Relaxed surfaces of LaAlBr6 (P-1)

Miller indices refer to the conventional cell with roughly a = 9.6 Å, b = 10.4 Å, c = 7.2 Å, alpha = 79.9°, beta = 109.6°, gamma = 75.2°. A slab's termination, or an adsorbate's site, needn't be the most stable one. Unless it was free, the lattice is the bulk crystal's, which may come from another functional.

A (21-1) slab (6 Al, 36 Br and 6 La atoms), relaxed in r2SCAN with the first 28 atoms held:
48
Lattice="11.3479 0 0 -4.8417 12.7829 0 0 0 32.9002" pbc="T T F"
Br 2.587 11.81 12.735
Br 6.934 8.168 12.924
Br 2.817 8.075 13.295
Al 1.357 9.926 13.374
Br -3.587 12.154 13.432
Br 10.242 2.295 14.238
Br 2.468 3.287 14.348
Br 0.109 6.211 15.154
Al 6.512 8.439 15.212
Br 5.052 10.289 15.291
Br 0.935 10.197 15.663
Br 5.282 6.554 15.851
Br 5.722 2.418 16.448
La 0.331 3.575 16.446
La 2.395 7.589 16.455
Br -2.997 8.746 16.452
Br 8.791 4.609 17.049
Br 1.791 0.967 17.238
Br 9.022 0.874 17.609
Al 7.562 2.724 17.688
Br 2.617 4.953 17.746
Br 0.257 7.877 18.553
Br 3.831 8.868 18.662
Al 1.368 1.238 19.526
Br 1.471 11.792 19.468
Br -0.091 3.088 19.605
Br 7.139 2.996 19.977
Br 6.645 12.136 20.165
Br 3.875 3.898 7.748
Br 4.965 9.402 9.877
Al 3.54 3.853 9.964
Br 1.243 4.406 10.433
Br 10.324 0.524 10.647
Br 3.586 1.577 10.736
Br 4.863 5.096 11.306
Br -0.488 9.662 12.138
La 0.995 1.985 12.198
La 5.397 10.754 12.18
La 8.677 0.409 20.72
La 1.731 9.179 20.702
Br 3.214 1.501 20.762
Br -2.137 6.067 21.594
Br -0.86 9.587 22.164
Br 3.75 10.64 22.254
Br 1.483 6.758 22.467
Al -0.814 7.31 22.936
Br 9.109 1.761 23.023
Br -1.149 7.265 25.152

A (21-1) slab (10 Al, 60 Br and 10 La atoms), relaxed in r2SCAN with the first 28 atoms held:
80
Lattice="11.3479 0 0 -4.8417 12.7829 0 0 0 41.5284" pbc="T T F"
Br 8.791 4.609 17.049
Br 1.791 0.967 17.238
Br 9.022 0.874 17.609
Al 7.562 2.724 17.688
Br 2.617 4.953 17.746
Br 0.257 7.877 18.553
Br 3.831 8.868 18.662
Al 1.368 1.238 19.526
Br 1.471 11.792 19.468
Br -0.091 3.088 19.605
Br 7.139 2.996 19.977
Br 6.645 12.136 20.165
La 8.599 0.387 20.769
Br 3.208 1.544 20.766
Br 7.085 7.999 20.762
La 1.694 9.156 20.76
Br -1.194 10.191 21.363
Br 3.153 6.548 21.552
Br -0.964 6.456 21.923
Al -2.423 8.306 22.003
Br 3.98 10.534 22.06
Br 6.462 0.675 22.867
Br 10.036 1.667 22.976
Br 7.676 4.591 23.782
Al 2.731 6.819 23.84
Br 1.271 8.67 23.919
Br -2.846 8.577 24.291
Br 1.502 4.935 24.479
Br 3.283 4.322 7.767
Br 4.842 9.402 9.856
Al 3.129 4.045 9.986
Br 3.268 1.706 10.519
Br 10.005 0.538 10.727
Br 0.872 4.492 10.691
Br 4.552 5.17 11.332
La 0.785 1.893 12.202
Br -0.637 9.478 12.228
La 5.13 10.714 12.197
Br 2.313 11.883 12.664
Br 6.847 8.233 12.925
Br -3.618 11.937 13.106
Br 2.843 8.233 13.212
Al 1.222 9.939 13.378
Br 10.061 2.348 14.255
Br 2.398 3.091 14.34
Br 0.182 6.188 15.093
Al 6.492 8.485 15.212
Br 5.006 10.318 15.396
Br 0.894 10.193 15.683
Br 5.268 6.581 15.837
Br 5.722 2.42 16.447
La 0.337 3.57 16.436
La 2.408 7.604 16.446
Br -3.01 8.767 16.45
Br 1.955 0.777 25.078
La 7.885 1.94 25.082
La -1.393 5.974 25.092
Br 4.57 7.124 25.081
Br 5.024 2.963 25.691
Br 4.557 12.134 25.846
Br 0.445 12.009 26.133
Al 3.801 1.059 26.316
Br -1.237 3.356 26.435
Br 7.895 6.452 27.188
Br 0.232 7.196 27.274
Al 4.229 12.388 28.15
Br 7.45 1.311 28.317
Br -2.278 10.39 28.423
Br 3.446 1.311 28.603
Br 3.139 10.444 28.864
Br 10.93 0.065 29.301
La -1.84 7.651 29.326
La 0.321 11.612 29.331
Br 5.741 4.374 30.196
Br 9.421 5.052 30.837
Br 0.288 9.006 30.802
Br 7.025 7.838 31.009
Al 7.163 5.499 31.543
Br 5.451 0.142 31.672
Br 7.01 5.222 33.761

A (-212) slab (8 Al, 48 Br and 8 La atoms), relaxed in r2SCAN with the first 32 atoms held:
64
Lattice="9.845 0 0 4.9284 20.2652 0 0 0 31.0408" pbc="T T F"
Br 7.883 10.301 12.839
Br 6.938 6.561 13.049
La 11.756 9.472 12.967
Br 3.497 1.952 13.277
Al 9.239 6.395 13.436
Br 4.289 11.017 13.757
Br 7.653 17.943 13.811
Br 7.797 13.977 13.885
Br 9.881 4.33 14.02
Br 0.18 0.364 14.093
Br 3.544 7.29 14.147
Al 8.439 11.913 14.468
Br 4.335 16.355 14.627
La 5.921 8.836 14.937
Br 10.74 11.746 14.855
Br 9.795 8.006 15.065
Br 11.799 19.455 15.976
La 5.828 18.625 16.103
Br 10.854 15.715 16.186
Br 7.414 11.106 16.414
Al 13.155 15.548 16.573
Br 6.641 6.832 16.947
Br 8.205 20.17 16.893
Br 6.785 2.866 17.021
Br 4.096 9.517 17.23
Br 3.952 13.483 17.156
Br 7.46 16.444 17.284
Al 7.427 0.801 17.605
Br 3.323 5.244 17.763
Br 9.728 0.634 17.992
La 9.838 17.989 18.074
Br 13.711 17.16 18.202
Br 7.614 1.483 7.58
Br 11.445 18.202 8.594
Br 4.237 1.114 9.763
Br 8.095 17.622 10.03
La 7.735 0.386 10.058
Br 0.471 1.8 10.506
Br 11.787 10.547 10.477
Al 10.38 17.419 10.519
Br 3.871 4.814 10.748
Br 4.654 18.422 10.824
Br 10.964 15.36 11.171
Al 4.582 2.791 11.385
Br 10.304 7.163 11.503
La 6.975 19.935 11.788
Br 6.876 2.73 11.859
Br 10.868 19.051 12.159
Br 10.726 8.41 18.881
Br 9.79 4.466 19.182
La 4.774 7.526 19.253
Br 6.362 0.032 19.538
Al 2.239 4.405 19.656
Br 10.63 12.1 19.869
Br 7.095 9.039 20.216
Br 2.949 2.381 20.293
Br 6.35 5.396 20.535
Al 11.214 10.042 20.522
Br 9.807 16.914 20.564
La 8.931 6.81 20.983
Br 3.654 9.838 21.011
Br 2.584 6.081 21.278
Br 10.149 9.258 22.446
Br 9.052 5.713 23.461

A (112) slab (8 Al, 48 Br and 8 La atoms), relaxed in r2SCAN with the first 32 atoms held:
64
Lattice="12.2258 0 0 1.5177 17.8971 0 0 0 30.0932" pbc="T T F"
Br 1.775 14.879 12.285
Br 10.569 0.889 12.754
Al 11.846 2.848 12.892
La 11.383 13.582 13.007
Br 0.91 8.291 13.086
Br 6.769 4.672 13.46
Br 10.146 10.642 13.478
Br 8.34 14.057 13.54
Br 5.008 16.588 13.693
Br 1.685 2.106 13.755
Br 5.061 8.075 13.773
Br 10.921 4.456 14.147
La 1.965 17.063 14.226
Al 12.21 9.899 14.341
Br 1.261 11.859 14.479
Br 11.573 15.766 14.948
Br 8.608 7.523 15.146
Br 6.694 11.431 15.614
Al 7.97 13.39 15.752
Br 7.742 0.936 15.946
La 5.99 6.227 15.867
Br 4.753 3.287 16.338
Br 2.894 15.214 16.32
Br 2.947 6.701 16.4
Br 11.894 0.72 16.633
Br 11.841 9.233 16.553
Br 10.035 12.648 16.615
Br 7.045 14.998 17.007
La 8.798 9.708 17.086
Al 6.818 2.544 17.201
Br 8.094 4.504 17.339
Br 6.18 8.411 17.808
Br 2.346 2.876 7.707
Br 7.996 9.859 7.678
Br 5.571 4.218 9.516
Br 4.906 8.631 9.518
Al 7.118 9.556 9.717
La 3.009 2.878 10.325
Br 6.162 15.266 10.304
Br 10.667 13.748 10.403
Br 3.336 17.87 10.555
Br 12.194 3.452 10.667
Br 8.245 7.738 10.816
Br 7.008 11.295 11.151
Br 5.235 1.013 11.362
La 5.611 6.42 11.412
Al 5.357 17.02 11.421
Br 2.925 5.351 11.964
Br 3.512 0.042 18.129
Br 1.202 4.38 18.732
Al 2.598 6.27 18.673
La 2.344 16.87 18.681
Br 13.173 11.995 18.942
Br 11.936 15.552 19.277
Br 6.469 1.941 19.426
Br 4.619 5.42 19.538
Br 9.514 9.542 19.69
La 3.429 2.515 19.769
Br 1.794 8.024 19.789
Al 13.063 13.734 20.376
Br 0.867 1.175 20.577
Br 3.049 14.659 20.575
Br 4.091 2.517 22.386
Br 12.185 13.431 22.415

A (-122) slab (8 Al, 48 Br and 8 La atoms), relaxed in r2SCAN:
64
Lattice="11.5902 0 0 -5.0407 17.3072 0 0 0 29.5268" pbc="T T F"
Br 3.312 15.124 7.964
Br 2.22 8.857 8.094
Br 5.96 8.005 8.233
Br 0.783 12.252 8.255
Br 4.876 11.68 9.232
Al 0.791 10.199 9.354
Br -1.216 9.325 9.804
La 2.593 13.833 10.243
La 4.339 8.501 10.349
Br -3.438 12.89 10.801
Br 2.139 6.646 11.136
Br -1.99 16.919 11.077
Al 6.104 12.104 11.207
Br 1.747 3.084 11.346
Br 2.029 10.616 11.36
Br 2.514 16.563 11.48
Br -0.001 13.877 11.607
Br 5.806 6.366 11.797
Br 5.675 2.625 12.093
Al 1.77 1.017 12.438
Br 6.057 10.08 12.373
Br 4.766 13.601 12.409
Br 11.315 0.231 12.903
La 3.568 4.935 13.071
La 0.176 16.391 13.231
Br 8.948 3.814 13.748
Al 6.904 2.965 14.085
Br -0.679 7.795 14.147
Br 3.102 1.303 14.357
Br -2.065 11.267 14.377
Br 3.563 7.524 14.603
Br -1.983 14.889 14.616
Br 1.291 4.628 14.923
Br 1.796 14.571 14.911
Br 6.919 0.885 15.149
Br 1.752 10.849 15.169
Br 5.533 4.357 15.38
Al -2.05 9.187 15.441
Br 7.496 8.338 15.779
La -0.363 13.068 16.296
La 1.286 7.217 16.456
Br 5.129 11.922 16.624
Al 3.084 11.135 17.089
Br 6.638 15.859 17.117
Br 10.387 2.072 17.153
Br -0.821 9.527 17.433
Br -0.952 5.786 17.73
Br -0.186 15.582 17.919
Br -2.7 12.897 18.047
Br 2.825 1.536 18.167
Br 3.108 9.068 18.181
Al 10.341 0.048 18.32
Br 2.715 5.506 18.391
Br 1.803 12.541 18.45
Br 3.252 16.57 18.726
La 0.515 3.651 19.178
La -2.78 15.627 19.284
Br 6.07 2.827 19.723
Al 4.063 1.953 20.172
Br -0.022 0.472 20.295
Br -1.105 4.147 21.294
Br -0.97 17.207 21.272
Br 2.634 3.296 21.433
Br -3.499 14.335 21.562

A (-322) slab (10 Al, 60 Br and 10 La atoms), relaxed in r2SCAN with the first 34 atoms held:
80
Lattice="11.5902 0 0 1.6021 23.4761 0 0 0 28.8928" pbc="T T F"
Al 5.369 0.05 11.94
Br 5.432 2.378 12.165
Br 5.899 9.09 12.42
Al 1.181 14.61 12.353
Br 11.743 18.789 12.407
Br 3.263 15.413 12.546
La 9.474 16.875 12.504
Br 9.157 1.582 12.81
Br 10.208 8.551 12.956
Br 7.072 15.643 13.637
Br 8.123 22.611 13.783
Br 2.427 8.78 14.047
La 7.806 7.318 14.089
Br 5.537 5.405 14.186
Al 4.509 9.584 14.24
Br 11.381 15.104 14.173
Br 11.848 21.816 14.428
Br 4.572 11.911 14.465
Al 10.309 0.667 14.653
Br 9.281 4.847 14.707
Br 5.039 18.624 14.72
Br 0.801 1.471 14.846
La 7.013 2.933 14.804
Br 8.297 11.116 15.11
Br 9.348 18.085 15.256
Br 4.61 1.7 15.937
Br 5.661 8.669 16.083
Br 1.568 18.314 16.347
La 6.946 16.852 16.389
Br 8.92 1.162 16.473
Br 4.678 14.938 16.486
Al 3.649 19.118 16.54
Br 9.386 7.874 16.728
Al 9.45 10.201 16.953
Br 1.288 12.574 7.791
Br 9.055 13.214 7.936
Br 11.337 5.33 8.237
Br 9.077 9.547 9.061
Br 3.373 4.807 9.217
La 11.131 11.665 9.652
Br 5.606 12.959 9.665
Al 1.264 4.244 9.777
Al 7.707 13.722 9.775
Br 0.713 2.071 9.912
Br 12.087 22.017 9.95
Br 1.096 9.165 10.004
Br 7.817 16.057 9.966
Br 8.345 22.995 10.127
La 10.454 7.284 10.325
Br 11.542 15.385 10.505
Br 7.947 6.13 11.289
Br 8.896 12.797 11.597
Br 8.124 19.314 11.551
Br 0.664 5.358 11.801
Br 4.886 22.726 11.806
La 10.3 21.324 11.864
Br 1.198 12.265 12.174
Br 3.632 21.463 16.719
La 6.121 12.403 17.029
Br 2.564 4.893 17.092
Br 11.535 11.002 17.087
Br 8.296 14.413 17.342
Br 7.524 20.931 17.296
Br 6.872 4.122 17.604
Br 4.878 18.343 18.388
La 4.364 2.967 18.568
Br 8.076 10.733 18.765
Br 2.132 1.086 18.889
Br 4.333 11.711 18.943
Br 8.604 17.67 18.927
Br 2.515 8.181 18.981
Al 1.964 6.007 19.116
Al 8.714 20.005 19.117
Br 10.814 20.769 19.228
La 5.29 22.062 19.241
Br 11.445 5.445 19.676
Br 5.741 0.705 19.832
Br 3.481 4.922 20.656
Br 7.366 20.513 20.957
Br 3.542 21.154 21.102

A (11-1) slab (4 Al, 24 Br and 4 La atoms), relaxed in r2SCAN with the first 18 atoms held:
32
Lattice="9.845 0 0 -3.0243 11.8458 0 0 0 28.752" pbc="T T F"
Br 3.497 3.141 11.638
Br 3.323 8.704 11.748
La 2.005 0.59 12.544
Br 6.785 6.671 13.186
Br -0.003 9.554 13.204
Br 5.879 0.187 13.281
Br 6.448 10.869 13.292
Br 0.18 2.825 13.395
Al 2.298 9.76 13.571
Al 7.427 5.88 15.181
Br 2.725 0.969 15.357
Br 6.871 3.607 15.471
Br 3.277 4.771 15.46
Br -0.117 6.086 15.548
Br 2.94 8.969 15.566
La 0.899 3.204 16.208
Br 6.402 6.935 17.004
Br 9.252 0.653 17.114
Br 3.863 2.968 7.834
Br 4.646 10.089 8.459
Al 4.545 2.139 9.79
Br 0.444 0.788 10.064
Br 6.859 2.373 10.121
Br 1.089 11.687 10.073
La 4.714 11.361 10.853
La 5.011 4.279 17.899
Br 5.891 1.421 18.631
Br 2.46 3.006 18.688
Br 8.636 3.952 18.679
Al 8.205 1.655 18.962
Br 5.08 5.551 20.293
Br 8.886 0.826 20.918

A (-111) slab (4 Al, 24 Br and 4 La atoms), relaxed in r2SCAN with the first 14 atoms held:
32
Lattice="9.845 0 0 1.012 11.5459 0 0 0 26.9447" pbc="T T F"
Br 9.795 6.55 11.479
La 5.921 7.383 11.581
Br 6.785 1.072 11.965
Al 8.439 10.472 11.966
Br 0.895 10.207 12.293
Br 6.641 4.909 12.972
Br 3.323 3.159 13.325
Br 7.414 9.167 13.619
Br 4.096 7.417 13.973
Br 9.842 2.119 14.652
Al 2.298 1.854 14.979
Br 3.952 11.254 14.98
La 4.816 4.942 15.363
Br 0.942 5.775 15.465
Br 10.373 6.592 7.846
Br 1.647 10.314 7.854
Br 7 5.672 9.17
Al 9.293 5.351 9.505
Br 9.887 3.198 9.625
La 1.804 8.544 9.908
Br 7.97 9.361 9.946
Br 3.605 6.182 10.201
Br 4.325 9.768 10.881
Br 6.412 2.557 16.064
Br 7.132 6.143 16.744
Br 2.767 2.965 16.999
La 8.933 3.781 17.037
Br 0.85 9.127 17.32
Al 1.444 6.974 17.44
Br 3.737 6.653 17.774
Br 9.09 2.011 19.091
Br 10.209 5.734 19.098

A (111) slab (6 Al, 36 Br and 6 La atoms), relaxed in r2SCAN with the first 32 atoms held:
48
Lattice="11.5902 0 0 4.0877 11.5221 0 0 0 33.869" pbc="T T F"
La 9.525 1.207 12.381
Br 2.97 6.185 12.506
Br 6.695 6.779 13.34
Br 13.739 9.907 13.417
Br 9.929 8.804 13.577
Br 6.458 10.409 13.988
Br 7.257 1.185 14.297
Al 7.848 8.562 14.368
Al 2.907 5.815 14.815
Br 11 1.67 14.886
Br 4.297 3.968 15.195
Br 12.415 5.573 15.605
Br 8.606 4.47 15.766
Br 4.059 7.598 15.843
Br 7.784 8.192 16.677
La 8.732 1.648 16.802
La 6.204 5.523 17.067
Br 11.239 10.502 17.192
Br 14.964 11.096 18.026
Br 6.33 2.702 18.103
Br 2.52 1.599 18.264
Br 10.639 3.203 18.674
Br 3.935 5.502 18.983
Al 12.029 1.356 19.054
Al 11.176 10.132 19.501
Br 7.679 5.986 19.572
Br 12.565 8.285 19.881
Br 9.094 9.889 20.292
Br 8.24 0.392 20.529
Br 5.284 8.786 20.452
Br 0.375 0.986 21.363
La 5.411 5.964 21.488
Br 7.838 4.147 7.896
Br 5.019 7.973 9.661
Br 7.745 0.966 9.986
Al 7.454 3.351 9.952
Br 0.278 0.121 11.037
Br 5.508 3.803 10.998
Br 9.25 4.024 11.418
La 4.562 8.829 12.186
La 14.461 9.865 21.683
Br 5.685 3.148 22.451
Br 3.068 7.05 22.832
Br 9.427 3.368 22.871
Al 7.481 3.82 23.917
Br 7.19 6.205 23.883
Br 14.004 10.72 24.208
Br 7.098 3.025 25.973
